Relaxed surfaces of WO8Sb2 (Cmcm)

Miller indices refer to the conventional cell with roughly a = 12.3 Å, b = 3.8 Å, c = 12.7 Å. A slab's termination, or an adsorbate's site, needn't be the most stable one. Unless it was free, the lattice is the bulk crystal's, which may come from another functional.

A (110) slab (48 O, 12 Sb and 6 W atoms), relaxed in r2SCAN+rVV10 with the first 24 atoms held:
66
Lattice="6.4494 0 0 0 12.703 0 0 0 25.664" pbc="T T F"
O 5.886 0 11.011
O 5.886 6.352 11.011
O 1.82 9.527 11.437
O 5.702 9.527 11.606
O 1.644 3.176 12.005
Sb 3.792 9.527 11.998
O 3.997 1.311 12.418
O 3.997 5.04 12.418
O 3.995 7.663 12.425
O 3.995 11.392 12.425
Sb 3.588 3.176 12.656
W 5.323 0 12.832
W 5.323 6.352 12.832
Sb 0.608 9.527 13.008
O 0.202 1.311 13.239
O 0.202 5.04 13.239
O 0.199 7.663 13.246
O 0.199 11.392 13.246
Sb 0.405 3.176 13.666
O 2.553 9.527 13.659
O 4.944 3.176 14.058
O 2.377 3.176 14.227
O 4.76 0 14.653
O 4.76 6.352 14.653
O 0.578 6.505 7.372
O 3.168 9.507 7.644
O 0.319 9.494 7.857
O 2.945 3.053 8.318
O 5.421 1.357 8.476
O 5.3 4.875 8.513
Sb 4.932 9.479 8.478
O 5.26 11.447 8.647
O 5.114 7.638 8.921
W 0.131 6.326 8.998
Sb 4.735 3.153 9.055
Sb 1.83 9.485 9.157
W 0.011 0.013 9.348
O 1.365 11.402 9.353
O 1.428 1.227 9.557
O 1.417 5.018 9.569
O 1.418 7.68 9.604
Sb 1.661 3.161 9.953
O 3.695 9.712 10.023
O 6.17 3.063 10.356
O 3.589 3.166 10.647
O 0.608 9.517 15.017
O 4.477 9.415 15.308
O 0.502 3.361 15.641
Sb 2.535 9.513 15.711
O 2.779 1.329 16.06
O 2.769 7.579 16.107
O 2.78 11.369 16.095
O 2.832 5.051 16.311
W 4.186 6.364 16.316
Sb 2.367 3.134 16.507
Sb 5.912 9.505 16.609
O 5.532 1.287 16.743
W 4.066 12.678 16.666
O 5.386 5.095 17.017
Sb 5.714 3.128 17.186
O 5.226 7.708 17.188
O 5.346 11.227 17.151
O 1.252 9.405 17.346
O 3.878 3.142 17.807
O 1.028 3.155 18.02
O 3.619 0.154 18.292

A (100) slab (32 O, 8 Sb and 4 W atoms), relaxed in r2SCAN+rVV10:
44
Lattice="3.8115 0 0 0 12.703 0 0 0 25.7055" pbc="T T F"
O 1.629 3.176 7.19
O 2.182 9.527 7.19
Sb 3.365 3.176 8.06
Sb 0.447 9.527 8.06
O 3.801 1.315 8.35
O 3.801 5.036 8.35
O 0.011 7.667 8.35
O 0.011 11.388 8.35
W 0 0 9.746
O 1.906 0 9.741
W 0 6.352 9.746
O 1.906 6.352 9.741
O 2.503 3.176 9.794
O 1.309 9.527 9.794
O 0.019 1.31 11.133
O 0.019 5.041 11.133
O 3.792 7.662 11.133
O 3.792 11.393 11.133
Sb 3.481 3.176 11.476
Sb 0.33 9.527 11.476
O 1.619 3.176 12.181
O 2.192 9.527 12.181
O 3.525 3.176 13.524
O 0.287 9.527 13.524
Sb 1.576 3.176 14.23
Sb 2.236 9.527 14.23
O 1.925 1.31 14.573
O 1.925 5.041 14.573
O 1.886 7.662 14.573
O 1.886 11.393 14.573
O 0.597 3.176 15.912
O 3.215 9.527 15.912
O 0 0 15.964
W 1.906 0 15.96
O 0 6.352 15.964
W 1.906 6.352 15.96
O 1.895 1.315 17.355
O 1.895 5.036 17.355
O 1.916 7.667 17.355
O 1.916 11.388 17.355
Sb 1.459 3.176 17.645
Sb 2.353 9.527 17.645
O 3.535 3.176 18.516
O 0.277 9.527 18.516

A (001) slab (32 O, 8 Sb and 4 W atoms), relaxed in r2SCAN+rVV10 with the first 18 atoms held:
44
Lattice="6.4494 0 0 -2.2526 7.2827 0 0 0 27.443" pbc="T T F"
Sb 1.531 0.834 11.857
O -0.379 1.226 11.857
O 3.504 1.395 11.857
O 1.644 2.815 11.857
Sb 3.588 3.466 11.857
Sb 0.405 4.476 11.857
O -1.506 4.868 11.857
O 2.377 5.037 11.857
O 0.517 6.456 11.857
Sb 2.462 7.107 11.857
O 1.328 0.407 13.722
O 3.997 3.228 13.722
O 0.202 4.048 13.722
O 2.871 6.869 13.722
W 0 0 15.033
O -0.563 1.821 15.033
W -1.126 3.641 15.033
O -1.689 5.462 15.033
O 6.368 0.249 7.333
O -1.204 3.891 7.333
W 6.33 0.381 9.015
W -1.244 4.023 9.015
O -0.643 2.089 9.193
O 4.674 5.729 9.193
O 1.536 0.653 9.931
O 3.685 3.314 9.931
O 0.41 4.3 9.93
O 2.555 6.959 9.93
O 2.533 7.043 16.059
O 4.03 3.123 16.329
O 0.051 4.137 16.388
O 0.973 0.138 16.657
O 2.33 4.752 17.479
Sb 2.035 6.774 17.832
O 3.276 1.24 18.141
O 0.015 2.085 18.093
Sb 3.507 3.261 18.159
Sb 0.45 3.968 18.261
O 0.382 5.98 18.498
Sb 1.027 0.51 18.641
O 5.02 4.106 18.97
O 3.511 6.837 18.984
O 1.969 3.265 19.389
O 1.574 0.482 20.357

A (110) slab (80 O, 20 Sb and 10 W atoms), relaxed in r2SCAN+rVV10 with the first 42 atoms held:
110
Lattice="6.4494 0 0 0 12.703 0 0 0 32.9467" pbc="T T F"
Sb 0.608 9.527 13.008
O 0.202 1.311 13.239
O 0.202 5.04 13.239
O 0.199 7.663 13.246
O 0.199 11.392 13.246
Sb 0.405 3.176 13.666
O 2.553 9.527 13.659
O 4.944 3.176 14.058
O 2.377 3.176 14.227
O 4.76 0 14.653
O 4.76 6.352 14.653
O 0.693 9.527 15.078
O 4.576 9.527 15.247
O 0.517 3.176 15.647
Sb 2.666 9.527 15.639
O 2.871 1.311 16.06
O 2.871 5.04 16.06
O 2.869 7.663 16.066
O 2.869 11.392 16.066
Sb 2.462 3.176 16.298
W 4.197 0 16.473
W 4.197 6.352 16.473
Sb 5.931 9.527 16.649
O 5.525 1.311 16.88
O 5.525 5.04 16.88
O 5.523 7.663 16.887
O 5.523 11.392 16.887
Sb 5.728 3.176 17.308
O 1.427 9.527 17.3
O 3.818 3.176 17.7
O 1.251 3.176 17.869
O 3.634 0 18.294
O 3.634 6.352 18.294
O 6.016 9.527 18.719
O 3.45 9.527 18.888
O 5.841 3.176 19.288
Sb 1.54 9.527 19.28
O 1.745 1.311 19.701
O 1.745 5.04 19.701
O 1.743 7.663 19.708
O 1.743 11.392 19.708
Sb 1.336 3.176 19.939
O 0.712 6.486 7.284
O 3.229 9.503 7.614
O 0.358 9.495 7.813
O 3.021 3.12 8.29
O 5.448 1.379 8.447
O 5.39 4.889 8.465
Sb 4.982 9.488 8.47
O 5.298 11.445 8.625
W 0.226 6.333 8.893
O 5.2 7.625 8.861
Sb 4.808 3.17 9.039
Sb 1.872 9.519 9.105
W 0.05 0.031 9.322
O 1.425 11.426 9.281
O 1.483 1.253 9.471
O 1.478 5.045 9.547
O 1.447 7.709 9.57
Sb 1.742 3.167 9.904
O 3.723 9.675 10.004
O 6.254 3.1 10.316
O 3.67 3.151 10.637
O 5.944 0.028 10.957
O 5.897 6.286 11.001
O 1.816 9.648 11.385
O 5.676 9.556 11.621
O 1.703 3.129 11.942
Sb 3.754 9.52 11.996
O 4.045 1.305 12.423
O 3.964 5.055 12.441
O 3.968 7.663 12.385
O 4.036 11.414 12.402
Sb 3.59 3.199 12.675
W 5.355 6.351 12.686
W 5.289 12.7 12.955
W 3.104 6.349 19.992
W 3.038 -0.001 20.261
Sb 4.803 9.55 20.272
O 4.358 5.063 20.545
O 4.349 7.656 20.524
O 4.429 11.407 20.506
O 4.426 1.312 20.562
Sb 4.64 3.168 20.95
O 0.241 9.48 21.005
O 2.718 3.204 21.325
O 0.128 3.297 21.562
O 2.497 12.638 21.945
O 2.45 6.38 21.989
O 4.723 9.502 22.31
O 2.14 9.451 22.63
O 4.671 3.324 22.942
Sb 0.202 9.519 23.042
O 0.497 1.357 23.377
O 0.466 11.397 23.399
O 0.461 7.604 23.476
W 1.894 6.383 23.625
O 0.519 5.075 23.665
Sb 0.072 3.168 23.842
Sb 3.585 9.522 23.908
O 3.194 1.273 24.086
W 1.719 12.684 24.054
O 3.096 5.094 24.322
Sb 3.412 3.136 24.477
O 2.945 7.73 24.5
O 3.004 11.241 24.481
O 5.372 9.472 24.656
O 1.586 3.144 25.134
O 5.165 3.152 25.333
O 1.232 0.134 25.663
